Relaxed structures from a DFT study of these cases:
- an O vacancy near the interface of amorphous SiO2 on amorphous InGaZnO4
- an O vacancy with added 2 F near the interface of amorphous SiO2 on amorphous InGaZnO4

They can include metastable forms and reference structures, such as a clean host or a free molecule. Learned potentials proposed many of the starting structures, and made any amorphous part.

A periodic cell (F2Ga20In20O149Si35Zn20, charge +2), relaxed in r2SCAN:
246
Lattice="11 0 0 0 11 0 0 0 26.3236" pbc="T T T"
O 6.876 4.54 0.014
Si 9.31 10.091 0.114
O 7.618 9.959 0.183
O 4.716 10.275 0.156
O 6.712 1.889 0.425
O 9.736 0.554 0.524
O 1.546 7.473 0.534
Zn 8.827 2.163 0.636
O 4.639 3.753 0.598
Zn 0.452 5.787 0.57
Ga 6.28 0.152 0.739
O 2.162 2.502 0.759
In 5.393 5.799 0.915
O 2.055 10.398 0.859
O 9.542 6.027 0.997
O 6.589 7.501 1.187
O 10 9.041 1.181
In 8.598 7.576 1.863
Ga 0.933 8.753 1.871
Zn 3.029 3.873 1.981
In 1.934 1.015 2.226
O 9.071 3.268 2.196
O 1.099 4.755 2.195
O 6.098 10.784 2.519
O 4.33 5.415 2.702
Zn 4.677 9.361 2.67
O 2.785 8.449 2.822
Ga 10.723 3.643 2.863
O 0.027 7.522 3.11
O 6.014 2.842 3.176
O 0.761 10.231 3.211
O 0.47 2.036 3.323
O 3.556 10.931 3.348
O 3.164 2.539 3.474
Zn 7.884 2.553 3.495
O 8.168 8.521 3.662
Ga 5.588 4.518 3.786
Zn 3.716 6.991 3.757
Zn 7.499 10.296 3.822
Zn 0.873 5.945 3.855
In 5.095 1.186 4.032
O 7.051 5.628 3.957
Ga 2.32 9.797 4.126
O 8.591 0.871 4.194
O 5.172 8.232 4.306
O 10.412 4.585 4.494
In 10.684 0.615 4.632
In 9.976 8.216 4.773
Zn 6.874 7.404 4.879
O 2.453 6.165 4.987
Ga 2.613 2.201 5.204
O 6.297 10.865 5.306
In 8.428 4.949 5.437
O 1.746 0.578 5.453
O 7.378 3.121 5.533
O 4.81 4.55 5.459
O 2.655 9.036 5.726
O 10.081 9.981 5.785
O 8.634 6.975 5.896
O 4.296 1.823 5.951
Zn 5.115 9.303 5.992
O 0.215 7.155 6.142
Zn 10.961 3.731 6.246
In 7.985 1.174 6.3
O 10.186 1.921 6.266
O 1.955 3.563 6.333
Ga 3.236 4.997 6.318
Ga 1.956 7.521 6.495
Ga 5.722 3.474 6.716
O 6.232 7.911 7.031
O 9.582 4.793 7.294
In 2.137 10.531 7.278
O 3.053 6.406 7.495
Ga 10.003 6.698 7.496
O 6.245 1.818 7.56
O 6.731 4.854 7.591
O 4.315 10.114 7.585
Ga 4.644 0.928 7.731
Zn 9.992 9.932 7.71
O 4.134 3.947 7.93
O 7.958 10.672 7.89
Ga 7.478 8.835 8.009
Zn 10.555 1.769 8.239
O 1.632 8.696 8.204
O 2.885 1.288 8.342
O 9.226 8.223 8.306
O 0.383 0.053 8.401
O 8.685 2.197 8.378
Zn 5.661 6.492 8.382
Ga 2.532 3.093 8.464
Ga 8.049 3.96 8.579
O 0.703 3.304 8.827
O 0.354 6.25 8.798
Ga 7.146 1.149 9.231
In 2.249 7.055 9.405
Ga 10.766 4.733 9.617
O 5.24 0.592 9.663
O 4.356 7.503 9.657
O 6.836 3.024 9.833
O 6.853 8.834 9.754
In 4.809 9.522 9.849
Zn 5.118 3.902 9.894
O 8.923 4.96 9.876
Zn 1.009 9.687 9.938
O 3.329 3.13 10.287
O 6.065 5.663 10.307
O 2.875 10.153 10.691
O 10.393 10.328 10.744
F 3.119 5.655 10.759
O 7.852 0.525 10.862
In 3.271 1.143 10.885
In 8.516 9.381 10.917
O 1.384 8.075 11.108
Ga 7.845 5.841 11.205
O 9.795 2.518 11.329
O 0.463 4.954 11.32
Ga 4.921 6.739 11.429
Zn 2.14 3.981 11.54
O 9.046 7.277 11.572
Ga 10.631 0.918 11.694
In 7.754 2.545 11.714
O 1.333 1.685 11.832
O 4.701 8.568 12.084
O 5.707 2.486 12.246
In 0.15 6.897 12.33
F 6.659 6.921 12.373
O 7.724 4.506 12.499
Zn 10.387 3.882 12.595
In 2.67 8.949 12.767
O 7.593 9.438 12.816
O 3.615 1.111 13.012
O 4.465 5.631 12.973
O 9.914 0.066 13.249
O 2.358 4.121 13.448
O 2.141 6.855 13.382
Si 5.118 1.545 13.471
O 5.952 0.144 13.6
Zn 7.929 0.18 13.55
O 10.207 5.526 13.64
Zn 8.474 7.867 13.593
O 10.386 8.425 13.619
Ga 5.72 9.22 13.578
O 1.326 10.257 13.717
In 6.03 4.297 13.783
In 1.843 1.965 13.936
O 8.179 2.034 13.948
Si 3.038 5.569 13.856
O 10.795 2.666 14.074
Si 10.787 9.923 14.075
O 4.017 9.262 14.528
O 5.181 2.608 14.666
O 6.684 8.108 14.729
Si 9.409 2.526 14.927
Si 9.705 5.442 15.175
O 8.981 4.017 15.427
O 6.253 5.469 15.375
O 3.378 5.61 15.435
O 8.61 6.663 15.35
O 10.257 10.074 15.604
Si 6.974 6.83 15.694
O 2.187 1.964 15.888
Si 4.036 9.703 16.113
O 9.663 1.564 16.186
O 10.95 5.63 16.156
O 5.316 10.679 16.251
O 7.842 10.765 16.518
Si 9.44 0.021 16.635
O 2.704 10.474 16.594
O 4.418 3.745 17.011
Si 3.548 5.092 16.973
Si 2.456 1.004 17.136
O 4.311 8.454 17.078
O 6.685 7.243 17.219
Si 6.453 0.195 17.265
O 6.29 1.799 17.417
O 2.049 4.869 17.568
Si 0.543 5.455 17.643
Si 4.943 2.552 17.948
Si 5.239 7.451 17.941
O 3.755 1.452 18.009
O 4.355 6.104 17.958
O 9.942 10.752 18.131
O 1.206 1.052 18.15
O 0.566 6.945 18.28
O 10.562 4.498 18.507
O 6.353 10.51 18.728
Si 10.9 0.721 19.019
O 10.009 2.04 19.319
O 5.32 3.132 19.414
O 5.657 8.053 19.39
O 2.567 8.053 19.643
Si 1.109 7.346 19.738
Si 10.306 3.547 19.793
Si 5.785 9.596 19.93
O 0.33 0.011 20.39
O 3.087 4.031 20.431
O 4.261 9.952 20.366
O 0.109 8.382 20.476
O 1.254 5.999 20.61
O 0.629 3.469 20.708
Si 4.667 3.873 20.676
O 9.093 4.115 20.731
O 5.235 5.38 20.884
Si 3.275 8.795 20.908
Si 1.733 4.55 21.114
Si 0.561 9.711 21.303
O 6.659 9.776 21.272
O 4.015 7.655 21.808
O 2.109 9.526 21.752
O 4.927 3.026 22.029
Si 4.989 6.404 22.11
Si 8.797 3.955 22.312
O 6.456 6.953 22.475
O 7.507 3.031 22.563
O 1.905 4.674 22.712
O 10.731 9.876 22.657
Si 6.671 10.366 22.8
O 6.005 0.838 22.881
O 8.875 8.039 22.893
Si 6.065 2.434 23.005
O 10.133 3.397 23.034
O 8.523 5.396 23.089
O 8.244 10.596 23.153
Si 7.834 6.877 23.265
O 4.358 5.544 23.365
Si 9.388 9.499 23.417
Si 2.905 5.032 23.911
O 5.982 9.382 23.866
O 5.741 2.884 24.537
Si 10.56 3.403 24.598
O 2.33 6.317 24.742
O 2.957 3.676 24.82
O 0.727 2.319 24.858
O 7.561 6.93 24.88
O 9.72 9.482 24.997
O 2.815 9.072 25.107
O 2.977 0.895 25.187
O 10.891 4.899 25.193
O 9.126 3.14 25.358
Si 2.238 2.35 25.459
In 8.7 5.248 25.626
In 6.149 8.448 25.639
Si 2.737 7.551 25.71
Si 3.126 10.446 25.944
Si 5.936 3.206 26.104
O 4.292 7.258 26.18

A periodic cell (F2Ga20In20O149Si35Zn20), relaxed in r2SCAN:
246
Lattice="11 0 0 0 11 0 0 0 26.3236" pbc="T T T"
O 4.757 10.308 0.049
Si 9.312 10.09 0.091
O 7.62 9.983 0.175
O 9.767 0.565 0.39
O 6.72 1.899 0.413
O 1.548 7.506 0.529
Zn 8.84 2.15 0.613
O 4.643 3.768 0.567
Zn 0.469 5.802 0.561
Ga 6.274 0.167 0.744
O 2.166 2.542 0.726
O 2.109 10.463 0.834
In 5.404 5.806 0.925
O 9.567 6.049 0.977
O 6.656 7.466 1.14
O 9.998 9.065 1.176
In 8.646 7.574 1.906
Ga 0.907 8.751 1.916
Zn 2.992 3.904 1.995
O 9.009 3.291 2.142
In 1.913 1.052 2.205
O 1.063 4.776 2.184
O 6.046 10.782 2.502
O 4.292 5.431 2.674
Zn 4.621 9.395 2.741
Ga 10.653 3.673 2.828
O 2.702 8.49 2.845
O 5.951 2.851 3.141
O 10.925 7.535 3.107
O 0.4 2.053 3.243
O 0.717 10.27 3.174
O 3.122 2.535 3.435
O 3.522 10.956 3.353
Zn 7.829 2.574 3.458
Zn 3.653 7.006 3.738
O 8.111 8.532 3.66
Ga 5.541 4.52 3.788
Zn 7.434 10.306 3.84
O 7 5.644 3.925
Zn 0.784 5.953 3.877
In 5.05 1.215 4.064
O 8.521 0.889 4.159
Ga 2.251 9.886 4.156
O 5.109 8.233 4.305
O 10.291 4.638 4.422
In 10.615 0.661 4.598
In 9.9 8.239 4.806
O 2.378 6.226 4.947
Zn 6.803 7.41 4.876
Ga 2.541 2.243 5.18
O 6.213 10.864 5.304
O 1.691 0.598 5.423
O 4.748 4.582 5.433
O 7.273 3.137 5.512
In 8.334 4.957 5.45
O 2.61 9.104 5.733
O 10.043 10.019 5.768
O 8.549 6.995 5.903
O 4.205 1.83 5.957
Zn 5.041 9.311 6.022
O 1.809 3.674 6.063
O 0.161 7.182 6.138
O 10.131 1.956 6.2
Zn 10.879 3.756 6.177
In 7.953 1.226 6.29
Ga 3.137 5.001 6.295
Ga 1.914 7.571 6.452
Ga 5.59 3.483 6.746
O 6.122 7.89 7.056
O 9.525 4.803 7.25
In 2.049 10.604 7.307
O 3.067 6.497 7.408
Ga 9.949 6.697 7.496
O 6.158 1.824 7.565
O 6.665 4.834 7.614
O 4.224 10.123 7.624
Zn 9.914 9.982 7.706
Ga 4.565 0.942 7.787
O 3.981 3.983 7.785
O 7.861 10.639 7.838
Ga 7.415 8.785 7.995
Zn 10.554 1.834 8.207
O 1.611 8.72 8.206
O 8.624 2.166 8.315
O 9.178 8.242 8.285
O 0.308 0.075 8.401
Zn 5.552 6.345 8.392
O 2.853 1.358 8.451
Ga 7.972 3.91 8.605
Ga 2.632 3.217 8.768
O 0.263 6.29 8.794
O 0.741 3.3 8.853
Ga 7.113 1.083 9.169
In 2.227 7.037 9.333
Ga 10.806 4.736 9.616
O 5.222 0.513 9.683
O 4.338 7.316 9.759
O 6.822 8.741 9.758
In 4.793 9.421 9.81
O 6.828 2.959 9.872
O 8.945 4.87 9.861
F 2.538 5.069 9.857
Zn 1.011 9.607 9.953
O 3.503 3.03 10.516
O 6.191 5.594 10.46
O 7.851 0.413 10.747
Zn 5.295 3.782 10.745
O 2.909 10.048 10.745
In 3.326 1.026 10.933
In 8.51 9.348 10.901
O 10.449 10.199 10.867
O 1.477 7.95 11.111
O 9.873 2.385 11.327
Ga 7.958 5.741 11.26
O 0.397 4.901 11.371
Ga 5.117 6.764 11.508
In 7.853 2.342 11.613
Zn 2.024 3.828 11.57
O 9.096 7.222 11.557
Ga 10.714 0.819 11.72
O 1.402 1.639 11.862
O 4.828 8.557 12.085
O 5.858 2.546 12.346
In 0.188 6.866 12.332
O 8.045 4.319 12.507
Zn 10.198 3.891 12.578
F 6.792 6.75 12.591
O 4.286 5.585 12.659
In 2.731 8.852 12.762
O 7.669 9.392 12.831
O 3.69 1.195 13.068
O 10.008 0.105 13.36
O 6.028 0.149 13.527
Si 5.204 1.556 13.521
O 2.348 4.086 13.461
O 2.124 6.838 13.463
Zn 8.544 7.822 13.558
O 10.441 8.412 13.642
Ga 5.82 9.242 13.56
Zn 8.012 0.113 13.671
O 10.221 5.563 13.685
O 1.413 10.196 13.717
Si 3.072 5.531 13.773
In 1.889 1.985 13.964
O 8.228 2.041 14.082
O 10.848 2.745 14.098
Si 10.874 9.899 14.095
In 6.774 3.843 14.213
O 4.081 9.279 14.495
O 5.375 2.461 14.82
O 6.669 8.176 14.827
Si 9.526 2.521 14.978
O 6.266 5.493 15.193
Si 9.724 5.473 15.195
O 8.963 4.024 15.441
O 3.477 5.568 15.356
O 8.618 6.668 15.383
Si 6.969 6.833 15.652
O 10.378 10.055 15.653
O 2.146 1.943 15.935
Si 4.115 9.706 16.07
O 9.8 1.573 16.244
O 10.958 5.606 16.183
O 5.389 10.696 16.223
O 7.931 10.808 16.469
Si 9.539 0.014 16.641
O 2.787 10.463 16.587
Si 3.6 5.076 16.898
O 4.497 3.749 17.007
O 4.401 8.466 17.047
Si 2.502 0.976 17.145
Si 6.53 0.196 17.23
O 6.697 7.1 17.22
O 6.367 1.794 17.448
O 2.097 4.83 17.495
Si 0.61 5.438 17.635
Si 4.996 2.543 17.936
O 4.326 6.113 17.924
Si 5.267 7.421 17.913
O 3.811 1.447 17.999
O 1.295 0.949 18.224
O 9.973 10.737 18.16
O 0.653 6.938 18.252
O 10.632 4.503 18.527
O 6.451 10.468 18.678
Si 10.948 0.692 19.045
O 10.083 2.037 19.302
O 5.366 3.121 19.41
O 5.698 8.032 19.362
O 2.634 8.087 19.602
Si 1.195 7.348 19.704
Si 10.351 3.541 19.795
Si 5.856 9.577 19.885
O 4.339 9.967 20.323
O 3.108 3.95 20.432
O 0.29 0.002 20.452
O 0.189 8.363 20.465
O 1.367 5.993 20.554
O 0.651 3.483 20.739
Si 4.693 3.844 20.669
O 9.111 4.088 20.705
O 5.212 5.37 20.862
Si 3.341 8.823 20.869
Si 1.783 4.545 21.108
O 6.724 9.765 21.229
Si 0.611 9.688 21.317
O 2.179 9.564 21.709
O 4.054 7.674 21.777
O 4.969 3.008 22.023
Si 5.011 6.409 22.084
Si 8.821 3.947 22.293
O 6.49 6.939 22.404
O 7.541 3.01 22.546
O 1.944 4.728 22.697
O 10.822 9.779 22.702
O 8.899 8.018 22.839
Si 6.75 10.347 22.762
O 6.066 0.813 22.859
Si 6.104 2.412 23.001
O 10.16 3.406 23.014
O 8.537 5.391 23.033
O 8.332 10.589 23.076
Si 7.851 6.866 23.227
O 4.389 5.574 23.355
Si 9.428 9.456 23.402
O 6.093 9.342 23.822
Si 2.933 5.074 23.911
O 5.765 2.864 24.523
Si 10.574 3.432 24.585
O 2.363 6.36 24.735
O 0.75 2.352 24.821
O 2.98 3.708 24.792
O 7.571 6.918 24.832
O 9.684 9.41 24.988
O 2.999 0.937 25.137
O 2.823 9.104 25.09
O 10.913 4.928 25.164
O 9.141 3.168 25.336
Si 2.256 2.384 25.437
In 8.706 5.261 25.641
In 6.187 8.462 25.643
Si 2.751 7.593 25.721
Si 3.153 10.491 25.911
Si 5.944 3.213 26.093
O 4.304 7.297 26.196
O 6.875 4.552 26.302

A periodic cell (F2Ga20In20O149Si35Zn20), relaxed in HSE06:
246
Lattice="11 0 0 0 11 0 0 0 26.3236" pbc="T T T"
O 6.872 4.559 0.005
O 4.764 10.331 0.01
Si 9.309 10.086 0.075
O 7.619 9.971 0.172
O 9.749 0.562 0.362
O 6.705 1.901 0.41
O 1.558 7.512 0.536
Zn 8.839 2.158 0.584
O 4.641 3.778 0.559
Zn 0.448 5.816 0.566
Ga 6.273 0.162 0.731
O 2.172 2.521 0.719
O 2.152 10.467 0.839
In 5.39 5.809 0.923
O 9.545 6.071 0.97
O 6.645 7.464 1.11
O 10 9.071 1.165
In 8.624 7.611 1.849
Ga 0.935 8.738 1.93
Zn 3 3.884 1.988
O 9.044 3.257 2.145
In 1.942 1.035 2.209
O 1.062 4.759 2.176
O 6.058 10.76 2.489
O 4.318 5.416 2.686
Ga 10.682 3.636 2.831
Zn 4.637 9.378 2.766
O 2.741 8.473 2.858
O 10.979 7.527 3.113
O 0.422 2.016 3.247
O 5.963 2.815 3.176
O 0.756 10.255 3.158
O 3.117 2.522 3.439
O 3.542 10.942 3.381
Zn 7.851 2.563 3.461
O 8.145 8.529 3.622
Ga 5.55 4.489 3.797
Zn 3.665 6.987 3.776
Zn 7.468 10.308 3.823
O 7.017 5.59 3.917
Zn 0.813 5.932 3.877
In 5.079 1.177 4.075
O 8.548 0.884 4.178
Ga 2.267 9.862 4.169
O 5.141 8.206 4.323
O 10.336 4.593 4.435
In 10.637 0.633 4.597
Zn 6.85 7.377 4.805
In 9.919 8.197 4.785
O 2.403 6.169 4.98
Ga 2.566 2.187 5.179
O 6.255 10.851 5.298
O 1.71 0.549 5.417
In 8.382 4.947 5.431
O 7.325 3.146 5.524
O 4.766 4.55 5.452
O 2.583 9.039 5.734
O 10.081 9.974 5.725
O 8.563 6.966 5.839
O 4.229 1.793 5.941
Zn 5.129 9.284 6.036
O 0.171 7.143 6.135
O 10.159 1.921 6.204
O 1.854 3.581 6.162
Zn 10.903 3.722 6.186
In 7.979 1.232 6.299
Ga 3.156 4.962 6.313
Ga 1.908 7.529 6.517
Ga 5.641 3.497 6.762
O 6.194 7.903 7.097
O 9.553 4.807 7.258
In 2.085 10.528 7.289
O 2.995 6.398 7.483
Ga 10.001 6.673 7.511
O 6.188 1.833 7.551
O 6.683 4.837 7.633
O 4.26 10.105 7.591
Ga 4.607 0.915 7.745
Zn 9.949 9.948 7.662
O 3.99 3.946 7.818
O 7.921 10.658 7.837
Ga 7.467 8.818 8.029
Zn 10.554 1.776 8.207
O 9.214 8.208 8.242
O 1.632 8.672 8.22
O 8.649 2.183 8.313
O 0.345 0.035 8.364
O 2.856 1.275 8.359
Zn 5.64 6.422 8.425
Ga 2.563 3.074 8.573
Ga 8.002 3.922 8.604
O 0.73 3.303 8.837
O 0.343 6.236 8.808
Ga 7.141 1.134 9.204
In 2.262 7.03 9.408
O 5.221 0.562 9.642
Ga 10.77 4.717 9.623
O 4.378 7.459 9.692
O 6.863 8.832 9.778
In 4.81 9.496 9.815
O 6.872 2.984 9.863
O 8.927 4.929 9.861
Zn 0.995 9.638 9.963
O 3.363 3.073 10.355
O 6.091 5.61 10.416
Zn 5.225 3.735 10.469
F 3.091 5.594 10.739
O 2.909 10.102 10.722
O 7.831 0.498 10.804
O 10.398 10.28 10.807
In 3.245 1.081 10.941
In 8.483 9.443 10.969
O 1.427 8.007 11.13
Ga 7.889 5.796 11.24
O 0.444 4.929 11.333
O 9.811 2.458 11.353
Ga 4.98 6.733 11.474
Zn 2.112 3.959 11.559
O 9.06 7.247 11.574
Ga 10.642 0.868 11.738
In 7.787 2.42 11.734
O 1.343 1.643 11.874
O 4.743 8.526 12.115
O 5.694 2.51 12.177
In 0.152 6.882 12.325
O 7.777 4.421 12.499
F 6.713 6.848 12.488
Zn 10.325 3.869 12.594
In 2.703 8.874 12.774
O 7.616 9.435 12.864
O 3.623 1.189 13.043
O 4.5 5.573 12.972
O 9.986 0.06 13.332
O 2.182 6.814 13.402
Si 5.146 1.592 13.453
O 2.389 4.1 13.466
O 5.954 0.183 13.556
Zn 8.507 7.848 13.575
O 10.42 8.395 13.646
Ga 5.778 9.237 13.577
Zn 7.957 0.139 13.733
O 10.205 5.529 13.653
O 1.391 10.162 13.747
In 6.136 4.297 13.842
Si 3.081 5.537 13.858
In 1.86 1.996 13.968
O 8.231 2.033 13.978
O 10.834 2.704 14.102
Si 10.846 9.885 14.097
O 4.067 9.262 14.526
O 5.275 2.625 14.656
O 6.69 8.144 14.805
Si 9.454 2.531 14.94
Si 9.726 5.445 15.186
O 6.283 5.505 15.401
O 3.417 5.588 15.44
O 8.64 6.663 15.382
O 9.023 4.016 15.47
O 10.325 10.04 15.644
Si 7.013 6.86 15.719
O 2.151 1.904 15.924
O 10.987 5.643 16.148
Si 4.098 9.691 16.097
O 9.728 1.556 16.193
O 5.361 10.689 16.246
O 7.89 10.793 16.484
Si 9.498 0.015 16.627
O 2.768 10.436 16.617
O 4.424 3.736 17.037
Si 3.588 5.097 16.975
Si 2.487 0.956 17.149
O 4.397 8.451 17.067
Si 6.5 0.202 17.246
O 6.758 7.218 17.27
O 6.321 1.798 17.439
O 2.085 4.905 17.579
Si 0.577 5.479 17.628
Si 4.96 2.536 17.949
Si 5.3 7.443 17.938
O 3.786 1.431 18.013
O 4.397 6.11 17.955
O 9.949 10.753 18.143
O 1.274 0.945 18.216
O 0.584 6.971 18.263
O 10.598 4.527 18.5
O 6.423 10.494 18.701
Si 10.925 0.699 19.029
O 10.078 2.052 19.281
O 5.33 3.112 19.421
O 5.688 8.057 19.395
O 2.59 8.107 19.597
Si 1.153 7.368 19.706
Si 10.334 3.559 19.764
Si 5.833 9.603 19.904
O 4.312 9.975 20.337
O 0.262 0.008 20.438
O 3.095 3.973 20.472
O 0.154 8.376 20.478
O 1.347 6.016 20.553
O 0.632 3.513 20.709
Si 4.68 3.847 20.682
O 9.093 4.087 20.682
O 5.215 5.367 20.866
Si 3.31 8.828 20.862
Si 1.755 4.569 21.109
O 6.702 9.804 21.241
Si 0.586 9.704 21.312
O 2.152 9.572 21.704
O 4.022 7.67 21.757
O 4.969 3.009 22.029
Si 4.984 6.413 22.073
Si 8.81 3.956 22.268
O 6.452 6.951 22.421
O 7.539 3.014 22.536
O 1.892 4.748 22.701
O 10.801 9.798 22.697
O 8.871 8.03 22.824
Si 6.739 10.366 22.775
O 6.062 0.829 22.896
Si 6.106 2.427 23.006
O 10.146 3.429 23.002
O 8.518 5.405 22.984
O 8.32 10.598 23.085
Si 7.834 6.869 23.205
O 4.345 5.578 23.333
Si 9.411 9.459 23.394
O 6.089 9.353 23.826
Si 2.9 5.078 23.903
O 5.78 2.898 24.523
Si 10.555 3.46 24.571
O 2.352 6.359 24.749
O 0.724 2.378 24.829
O 2.955 3.71 24.781
O 7.57 6.907 24.813
O 9.671 9.396 24.978
O 2.966 0.935 25.113
O 2.821 9.105 25.09
O 10.881 4.95 25.16
O 9.124 3.196 25.321
Si 2.235 2.384 25.428
In 8.691 5.274 25.642
In 6.183 8.457 25.622
Si 2.75 7.597 25.72
Si 3.159 10.499 25.894
Si 5.944 3.223 26.096
O 4.302 7.295 26.188

A periodic cell (F2Ga20In20O149Si35Zn20), relaxed in HSE06:
246
Lattice="11 0 0 0 11 0 0 0 26.3236" pbc="T T T"
Si 9.313 10.096 0.061
O 7.625 9.979 0.178
O 9.761 0.571 0.334
O 6.709 1.899 0.406
Zn 0.461 5.816 0.542
O 1.562 7.516 0.536
Zn 8.833 2.154 0.573
O 4.649 3.777 0.551
Ga 6.267 0.163 0.732
O 2.167 2.532 0.711
O 2.158 10.482 0.837
In 5.401 5.803 0.919
O 9.561 6.066 0.954
O 6.672 7.445 1.091
O 10.017 9.083 1.142
In 8.655 7.615 1.831
Ga 0.916 8.752 1.927
Zn 2.973 3.895 1.987
O 9.007 3.265 2.125
In 1.915 1.053 2.203
O 1.037 4.766 2.166
O 6.021 10.768 2.484
O 4.284 5.425 2.663
Ga 10.642 3.655 2.815
Zn 4.592 9.403 2.768
O 2.698 8.497 2.861
O 10.924 7.549 3.104
O 0.383 2.034 3.229
O 5.922 2.814 3.17
O 0.723 10.282 3.151
O 3.09 2.53 3.43
Zn 7.81 2.582 3.443
O 3.506 10.96 3.388
O 8.119 8.559 3.574
Zn 3.628 6.995 3.746
Ga 5.502 4.487 3.787
Zn 7.429 10.329 3.82
O 6.979 5.58 3.862
Zn 0.761 5.944 3.853
In 5.038 1.19 4.091
O 8.505 0.908 4.173
Ga 2.224 9.896 4.174
O 5.099 8.216 4.315
O 10.268 4.625 4.402
In 10.6 0.663 4.591
Zn 6.814 7.389 4.683
In 9.862 8.22 4.784
O 2.346 6.215 4.946
Ga 2.521 2.226 5.176
O 6.211 10.849 5.297
O 1.664 0.587 5.428
O 4.726 4.574 5.437
In 8.319 4.973 5.419
O 7.267 3.163 5.526
O 2.541 9.09 5.741
O 10.024 10.004 5.715
O 8.462 7.008 5.803
O 4.176 1.807 5.951
O 1.784 3.661 6.045
O 0.112 7.18 6.137
Zn 5.084 9.282 6.053
O 10.116 1.949 6.199
Zn 10.852 3.755 6.156
In 7.942 1.256 6.29
Ga 3.106 4.984 6.297
Ga 1.87 7.55 6.447
Ga 5.579 3.504 6.763
O 9.496 4.836 7.222
O 6.086 7.921 7.179
In 2.038 10.585 7.312
O 2.993 6.47 7.411
Ga 9.957 6.684 7.52
O 6.136 1.832 7.555
O 6.639 4.831 7.646
Zn 9.905 9.971 7.65
O 4.199 10.127 7.61
Ga 4.545 0.942 7.775
O 3.943 3.959 7.772
O 7.857 10.655 7.827
Ga 7.416 8.811 8.035
Zn 10.544 1.822 8.205
O 9.167 8.229 8.232
O 1.597 8.713 8.229
O 8.61 2.18 8.307
O 0.288 0.057 8.377
Zn 5.595 6.378 8.434
O 2.836 1.341 8.45
Ga 7.96 3.915 8.606
Ga 2.617 3.188 8.77
O 0.256 6.279 8.814
O 0.731 3.298 8.865
Ga 7.098 1.086 9.157
In 2.223 7.038 9.34
Ga 10.806 4.729 9.642
O 5.214 0.505 9.664
O 4.329 7.337 9.781
O 6.839 8.785 9.801
In 4.788 9.427 9.795
O 6.824 2.959 9.871
O 8.944 4.861 9.864
F 2.547 5.08 9.889
Zn 0.998 9.596 9.972
O 3.494 3.014 10.513
O 6.192 5.608 10.471
O 7.843 0.436 10.736
Zn 5.295 3.776 10.751
O 2.921 10.051 10.759
O 10.443 10.214 10.888
In 3.32 1.021 10.959
In 8.5 9.395 10.95
O 1.477 7.939 11.128
Ga 7.962 5.745 11.269
O 9.877 2.369 11.373
O 0.393 4.901 11.391
Ga 5.117 6.777 11.519
In 7.86 2.35 11.595
Zn 2.047 3.861 11.578
O 9.094 7.225 11.572
Ga 10.727 0.813 11.775
O 1.412 1.623 11.906
O 4.826 8.558 12.115
O 5.881 2.542 12.345
In 0.181 6.87 12.348
O 8.047 4.315 12.508
Zn 10.201 3.886 12.604
F 6.791 6.753 12.593
O 4.276 5.598 12.658
In 2.739 8.834 12.774
O 7.676 9.416 12.866
O 3.708 1.228 13.076
O 10.022 0.089 13.4
Si 5.226 1.566 13.524
O 2.361 4.1 13.471
O 2.127 6.841 13.479
O 6.033 0.154 13.55
Zn 8.538 7.824 13.572
Ga 5.827 9.243 13.579
Zn 8.017 0.123 13.747
O 10.221 5.565 13.701
O 10.431 8.399 13.664
O 1.418 10.143 13.732
Si 3.082 5.544 13.784
In 1.918 2.026 13.982
O 8.256 2.052 14.115
O 10.871 2.746 14.123
Si 10.883 9.876 14.122
In 6.818 3.834 14.23
O 4.101 9.278 14.515
O 5.408 2.474 14.815
O 6.695 8.154 14.827
Si 9.556 2.521 15.007
O 6.307 5.48 15.2
Si 9.745 5.475 15.215
O 3.497 5.572 15.362
O 8.641 6.662 15.419
O 9 4.023 15.473
Si 6.996 6.821 15.667
O 10.389 10.037 15.681
O 2.154 1.914 15.943
Si 4.136 9.7 16.086
O 10.989 5.616 16.185
O 5.41 10.688 16.244
O 9.831 1.561 16.26
O 7.947 10.824 16.482
O 2.811 10.451 16.607
Si 9.557 0.007 16.66
Si 3.616 5.081 16.902
O 4.495 3.744 17.012
O 4.424 8.459 17.055
Si 6.545 0.201 17.247
Si 2.515 0.96 17.157
O 6.717 7.093 17.228
O 6.367 1.795 17.466
O 2.115 4.852 17.501
Si 0.627 5.449 17.64
Si 4.996 2.543 17.945
O 4.353 6.11 17.924
Si 5.29 7.417 17.918
O 3.817 1.446 18.007
O 1.312 0.923 18.234
O 9.984 10.732 18.179
O 0.653 6.945 18.26
O 10.651 4.504 18.52
O 6.474 10.47 18.689
Si 10.964 0.685 19.055
O 10.112 2.038 19.294
O 5.356 3.125 19.415
O 5.72 8.034 19.362
O 2.635 8.092 19.601
Si 1.199 7.355 19.708
Si 10.364 3.542 19.784
Si 5.87 9.576 19.885
O 4.351 9.96 20.315
O 0.298 0.006 20.466
O 3.109 3.955 20.463
O 0.2 8.371 20.47
O 1.374 6.001 20.554
O 0.653 3.498 20.739
Si 4.693 3.842 20.68
O 9.11 4.074 20.678
O 5.217 5.364 20.868
Si 3.35 8.823 20.863
Si 1.78 4.557 21.119
O 6.731 9.771 21.226
Si 0.626 9.691 21.323
O 2.194 9.57 21.704
O 4.058 7.672 21.765
O 4.979 2.997 22.022
Si 5.008 6.408 22.08
Si 8.822 3.948 22.265
O 6.481 6.94 22.408
O 7.546 3.013 22.53
O 1.924 4.752 22.705
O 10.842 9.766 22.708
O 8.897 8.022 22.806
Si 6.773 10.354 22.754
O 6.088 0.814 22.862
Si 6.118 2.411 22.996
O 10.156 3.414 22.994
O 8.54 5.399 22.976
O 8.357 10.595 23.042
Si 7.859 6.864 23.198
O 4.372 5.579 23.345
Si 9.433 9.45 23.38
O 6.135 9.347 23.818
Si 2.923 5.082 23.913
O 5.782 2.868 24.514
Si 10.568 3.454 24.562
O 0.739 2.376 24.813
O 2.971 3.711 24.782
O 2.37 6.362 24.753
O 7.594 6.908 24.802
O 9.661 9.394 24.966
O 2.978 0.94 25.109
O 10.896 4.947 25.141
O 2.822 9.109 25.09
O 9.137 3.194 25.312
Si 2.245 2.386 25.423
In 8.699 5.268 25.635
In 6.201 8.456 25.621
Si 2.759 7.603 25.726
Si 3.164 10.504 25.892
Si 5.947 3.217 26.084
O 4.312 7.305 26.195
O 6.873 4.556 26.296
O 4.771 10.328 26.316
